Relaxed structures from a DFT study of these cases:
- the reaction Co* + Cl* + Hacac(g) → Co(acac)* + HCl(g) at the added Co atom (originally bonded to 4 Cl) on CoCl2(10-14) with one added CoCl2 unit
- the reaction Co(acac)* + Cl* → CoCl(acac)(g) at the added Co atom (originally bonded to 4 Cl) on CoCl2(10-14) with one added CoCl2 unit
- the reaction Co* + 2 Cl* → CoCl2(g) at the added Co atom (originally bonded to 4 Cl) on CoCl2(10-14) with one added CoCl2 unit
- the reaction Co* + 2 Cl* + Hacac(g) → CoCl(acac)(g) + HCl(g) at the added Co atom (originally bonded to 4 Cl) on CoCl2(10-14) with one added CoCl2 unit
- the etch reaction CoCl2(s) + Hacac(g) → CoCl(acac)(g) + HCl(g) of bulk CoCl2 (R-3m)
- the added Co atom (originally bonded to 4 Cl) carrying 1 acac (the surface has 1 Cl fewer) on CoCl2(10-14) with one added CoCl2 unit

They can include metastable forms and reference structures, such as a clean host or a free molecule. Learned potentials proposed many of the starting structures, and made any amorphous part.

A slab (C5Cl49Co25H7O2, net moment 75 μB), relaxed in r2SCAN+rVV10 with the first 18 atoms held:
88
Lattice="12.6963 0 0 4.9352 11.6979 0 0 0 30" pbc="T T F"
Cl 12.586 0.162 6.004
Cl 2.826 2.115 6
Cl 5.766 4.064 6.002
Cl 8.706 6.013 6.003
Cl 11.646 7.96 6.004
Cl 14.584 9.909 6.005
Cl 7.898 0.851 6.411
Cl 10.836 2.801 6.411
Cl 13.774 4.753 6.413
Cl 4.016 6.702 6.414
Cl 6.955 8.65 6.414
Cl 9.894 10.598 6.411
Co 10.335 0.365 6.519
Co 13.272 2.317 6.518
Co 3.514 4.268 6.518
Co 6.454 6.216 6.52
Co 9.395 8.165 6.52
Co 12.332 10.114 6.519
Co 7.796 1.007 8.823
Co 10.733 2.954 8.824
Co 13.668 4.909 8.822
Co 3.909 6.866 8.829
Co 6.845 8.814 8.828
Co 9.79 10.758 8.821
Cl 10.2 0.571 8.86
Cl 5.414 1.411 8.877
Cl 13.135 2.522 8.855
Cl 8.349 3.359 8.88
Cl 3.376 4.478 8.853
Cl 11.285 5.307 8.878
Cl 6.311 6.432 8.855
Cl 14.223 7.264 8.883
Cl 9.252 8.377 8.854
Cl 4.457 9.226 8.894
Cl 12.197 10.323 8.855
Cl 7.405 11.163 8.882
Cl 7.731 1.103 11.267
Co 5.36 1.499 11.325
Cl 2.966 1.937 11.301
Cl 10.668 3.052 11.268
Co 8.287 3.452 11.326
Cl 5.887 3.889 11.317
Cl 13.608 4.988 11.265
Co 11.225 5.391 11.324
Cl 8.818 5.833 11.318
Cl 3.852 6.946 11.266
Co 14.161 7.344 11.324
Cl 11.752 7.767 11.302
Cl 6.793 8.897 11.265
Co 4.391 9.326 11.324
Cl 9.74 10.845 11.264
Co 7.355 11.252 11.323
Cl 14.682 9.699 11.429
Cl 4.982 11.687 11.429
Co 2.845 2.152 13.63
Co 11.602 7.961 13.632
Cl 5.27 1.658 13.749
Co 5.77 4.083 13.659
Cl 11.114 5.535 13.749
Co 8.686 6.017 13.659
Cl 4.368 9.361 13.729
Cl 10.261 0.478 13.785
Cl 8.193 3.595 13.751
Cl 14.037 7.389 13.755
Cl 7.361 11.383 13.754
Co 12.717 0.08 13.896
Co 14.609 9.758 13.897
Cl 13.303 2.341 14.132
Cl 12.297 10.098 14.132
Cl 3.522 4.303 14.187
Cl 6.441 6.236 14.206
Cl 9.357 8.174 14.188
O 14.993 9.953 15.984
O 17.32 11.499 15.983
Co 10.441 0.203 16.051
H 15.456 7.116 16.203
H 7.059 9.964 16.205
C 15.71 9.153 16.709
C 5.084 10.529 16.707
H 14.053 7.843 16.988
C 15.141 7.807 16.993
C 6.546 10.53 16.991
H 6.936 11.546 16.977
C 4.294 9.472 17.167
Cl 9.56 1.528 17.469
H 4.783 8.737 17.791
H 15.51 7.415 17.94
H 6.763 10.047 17.941

A slab (C5Cl49Co25H7O2, net moment 75 μB), relaxed in r2SCAN+rVV10 with the first 18 atoms held:
88
Lattice="12.6963 0 0 4.9352 11.6979 0 0 0 30" pbc="T T F"
Cl 12.586 0.162 6.004
Cl 2.826 2.115 6
Cl 5.766 4.064 6.002
Cl 8.706 6.013 6.003
Cl 11.646 7.96 6.004
Cl 14.584 9.909 6.005
Cl 7.898 0.851 6.411
Cl 10.836 2.801 6.411
Cl 13.774 4.753 6.413
Cl 4.016 6.702 6.414
Cl 6.955 8.65 6.414
Cl 9.894 10.598 6.411
Co 10.335 0.365 6.519
Co 13.272 2.317 6.518
Co 3.514 4.268 6.518
Co 6.454 6.216 6.52
Co 9.395 8.165 6.52
Co 12.332 10.114 6.519
Co 7.795 1.008 8.823
Co 10.732 2.956 8.823
Co 13.668 4.91 8.821
Co 3.908 6.868 8.828
Co 6.844 8.816 8.827
Co 9.789 10.76 8.821
Cl 10.199 0.572 8.86
Cl 5.413 1.412 8.876
Cl 13.133 2.522 8.855
Cl 8.349 3.36 8.88
Cl 3.374 4.479 8.853
Cl 11.285 5.308 8.877
Cl 6.31 6.433 8.855
Cl 14.224 7.267 8.883
Cl 9.251 8.378 8.854
Cl 4.458 9.228 8.893
Cl 12.196 10.324 8.855
Cl 7.404 11.164 8.879
Cl 7.73 1.105 11.267
Co 5.358 1.502 11.323
Cl 2.964 1.939 11.3
Cl 10.668 3.054 11.267
Co 8.287 3.453 11.326
Cl 5.887 3.891 11.317
Cl 13.607 4.99 11.263
Co 11.225 5.392 11.324
Cl 8.818 5.834 11.316
Cl 3.853 6.949 11.265
Co 14.162 7.346 11.323
Cl 11.752 7.769 11.299
Cl 6.793 8.9 11.265
Co 4.391 9.329 11.325
Cl 9.737 10.848 11.264
Co 7.354 11.254 11.321
Cl 14.681 9.703 11.43
Cl 4.982 11.69 11.426
Co 2.844 2.155 13.63
Co 11.596 7.964 13.628
Cl 5.267 1.661 13.749
Co 5.768 4.086 13.658
Cl 11.112 5.541 13.748
Co 8.682 6.022 13.657
Cl 14.036 7.389 13.75
Cl 4.368 9.365 13.73
Cl 10.262 0.486 13.784
Cl 8.193 3.598 13.752
Cl 7.357 11.387 13.755
Co 12.715 0.084 13.894
Co 14.606 9.76 13.895
Cl 13.299 2.346 14.127
Cl 12.294 10.098 14.13
Cl 3.521 4.306 14.188
Cl 6.438 6.239 14.204
Cl 9.352 8.178 14.183
Co 10.437 0.205 16.049
O 14.985 9.957 15.979
O 17.317 11.505 15.985
H 15.412 7.131 16.177
H 7.063 10.062 16.19
C 15.701 9.157 16.704
C 5.075 10.536 16.717
C 15.13 7.812 16.988
H 14.042 7.858 17.016
C 6.532 10.547 17.017
H 6.898 11.571 17.084
C 4.283 9.476 17.168
Cl 9.541 1.478 17.503
H 4.768 8.741 17.795
H 15.523 7.402 17.916
H 6.758 9.995 17.927

A slab (C5Cl49Co25H7O2, net moment 75 μB), relaxed in r2SCAN+rVV10 with the first 18 atoms held:
88
Lattice="12.6963 0 0 4.9352 11.6979 0 0 0 30" pbc="T T F"
Cl 12.586 0.162 6.004
Cl 2.826 2.115 6
Cl 5.766 4.064 6.002
Cl 8.706 6.013 6.003
Cl 11.646 7.96 6.004
Cl 14.584 9.909 6.005
Cl 7.898 0.851 6.411
Cl 10.836 2.801 6.411
Cl 13.774 4.753 6.413
Cl 4.016 6.702 6.414
Cl 6.955 8.65 6.414
Cl 9.894 10.598 6.411
Co 10.335 0.365 6.519
Co 13.272 2.317 6.518
Co 3.514 4.268 6.518
Co 6.454 6.216 6.52
Co 9.395 8.165 6.52
Co 12.332 10.114 6.519
Co 7.797 0.998 8.818
Co 10.732 2.96 8.815
Co 13.668 4.927 8.832
Co 3.898 6.871 8.841
Co 6.846 8.809 8.824
Co 9.798 10.749 8.82
Cl 10.198 0.569 8.855
Cl 5.414 1.404 8.863
Cl 13.135 2.538 8.852
Cl 8.346 3.351 8.857
Cl 3.37 4.49 8.856
Cl 11.289 5.323 8.874
Cl 6.304 6.431 8.855
Cl 14.215 7.281 8.926
Cl 9.258 8.37 8.855
Cl 4.458 9.212 8.902
Cl 12.201 10.312 8.859
Cl 7.417 11.154 8.867
Cl 10.663 3.042 11.246
Cl 7.727 1.099 11.26
Co 5.35 1.505 11.303
Cl 2.958 1.946 11.283
Co 8.282 3.439 11.298
Cl 5.878 3.884 11.282
Cl 13.603 5.005 11.281
Co 11.215 5.401 11.308
Cl 8.801 5.816 11.25
Cl 3.847 6.959 11.299
Cl 6.804 8.899 11.267
Cl 9.74 10.852 11.263
Co 7.368 11.25 11.31
Cl 4.984 11.694 11.266
Co 14.145 7.374 11.385
Co 4.42 9.312 11.354
Cl 11.741 7.761 11.453
Cl 14.731 9.725 11.472
Co 12.557 0.217 13.588
Co 2.792 2.135 13.618
Co 5.698 4.073 13.614
Co 8.593 5.999 13.565
Cl 5.249 1.66 13.734
Cl 8.149 3.594 13.727
Cl 11.056 5.423 13.71
Cl 7.281 11.429 13.725
Cl 14.054 7.469 13.811
Cl 4.439 9.501 13.779
Cl 10.308 0.475 13.94
Co 11.626 7.775 13.905
Co 14.714 9.871 13.926
Cl 12.212 10.222 13.953
Cl 6.367 6.222 14.147
Cl 9.288 8.125 14.085
Cl 13.252 2.346 14.172
Cl 3.46 4.283 14.157
O 11.728 7.912 16.053
Co 12.517 9.686 16.143
H 9.739 5.938 16.215
Cl 14.731 9.776 16.328
H 11.374 5.429 16.601
C 10.547 6.048 16.944
C 10.954 7.482 17.007
O 11.458 10.394 17.54
H 10.183 5.697 17.907
C 10.492 8.275 18.049
C 10.7 9.655 18.246
H 9.853 7.782 18.768
H 9.263 11.053 18.919
C 9.978 10.353 19.357
H 10.689 10.945 19.934
H 9.447 9.665 20.009

A slab (C5Cl49Co25H7O2, net moment 75 μB), relaxed in r2SCAN+rVV10 with the first 18 atoms held:
88
Lattice="12.6963 0 0 4.9352 11.6979 0 0 0 30" pbc="T T F"
Cl 12.586 0.162 6.004
Cl 2.826 2.115 6
Cl 5.766 4.064 6.002
Cl 8.706 6.013 6.003
Cl 11.646 7.96 6.004
Cl 14.584 9.909 6.005
Cl 7.898 0.851 6.411
Cl 10.836 2.801 6.411
Cl 13.774 4.753 6.413
Cl 4.016 6.702 6.414
Cl 6.955 8.65 6.414
Cl 9.894 10.598 6.411
Co 10.335 0.365 6.519
Co 13.272 2.317 6.518
Co 3.514 4.268 6.518
Co 6.454 6.216 6.52
Co 9.395 8.165 6.52
Co 12.332 10.114 6.519
Co 7.796 0.998 8.818
Co 10.731 2.961 8.815
Co 13.668 4.927 8.832
Co 3.898 6.871 8.84
Co 6.846 8.809 8.824
Co 9.797 10.749 8.819
Cl 10.197 0.57 8.855
Cl 5.413 1.404 8.863
Cl 13.135 2.538 8.852
Cl 8.345 3.351 8.857
Cl 3.37 4.49 8.856
Cl 11.289 5.322 8.872
Cl 6.304 6.431 8.855
Cl 14.215 7.281 8.925
Cl 9.257 8.371 8.855
Cl 4.458 9.212 8.901
Cl 12.2 10.313 8.859
Cl 7.416 11.154 8.867
Cl 10.661 3.044 11.246
Cl 8.799 5.816 11.246
Cl 7.725 1.099 11.26
Co 5.349 1.506 11.303
Cl 2.957 1.947 11.282
Co 8.281 3.439 11.297
Cl 5.877 3.885 11.28
Cl 13.602 5.006 11.281
Co 11.213 5.402 11.306
Cl 3.846 6.96 11.3
Cl 6.802 8.9 11.267
Cl 9.739 10.853 11.263
Co 7.367 11.252 11.31
Cl 4.984 11.695 11.264
Co 14.144 7.375 11.383
Cl 11.741 7.761 11.446
Co 4.419 9.313 11.354
Cl 14.731 9.726 11.468
Co 12.555 0.222 13.586
Co 2.792 2.138 13.617
Co 5.699 4.076 13.613
Co 8.594 6.006 13.56
Cl 5.248 1.662 13.734
Cl 8.148 3.597 13.724
Cl 11.051 5.431 13.711
Cl 7.278 11.432 13.725
Cl 14.049 7.475 13.811
Cl 4.434 9.506 13.781
Cl 10.307 0.483 13.931
Co 11.62 7.783 13.897
Co 14.709 9.878 13.921
Cl 12.209 10.227 13.932
Cl 6.369 6.225 14.148
Cl 9.283 8.138 14.067
Cl 13.251 2.35 14.17
Cl 3.461 4.286 14.156
O 11.711 7.924 16.045
Co 12.499 9.699 16.125
H 9.717 5.945 16.206
Cl 14.711 9.799 16.324
H 11.352 5.45 16.615
C 10.518 6.07 16.941
C 10.919 7.506 16.989
O 11.418 10.423 17.498
H 10.146 5.73 17.905
C 10.429 8.314 18.007
C 10.633 9.697 18.188
H 9.771 7.832 18.716
H 9.09 11.018 18.769
C 9.863 10.416 19.252
H 10.523 11.104 19.78
H 9.386 9.735 19.953
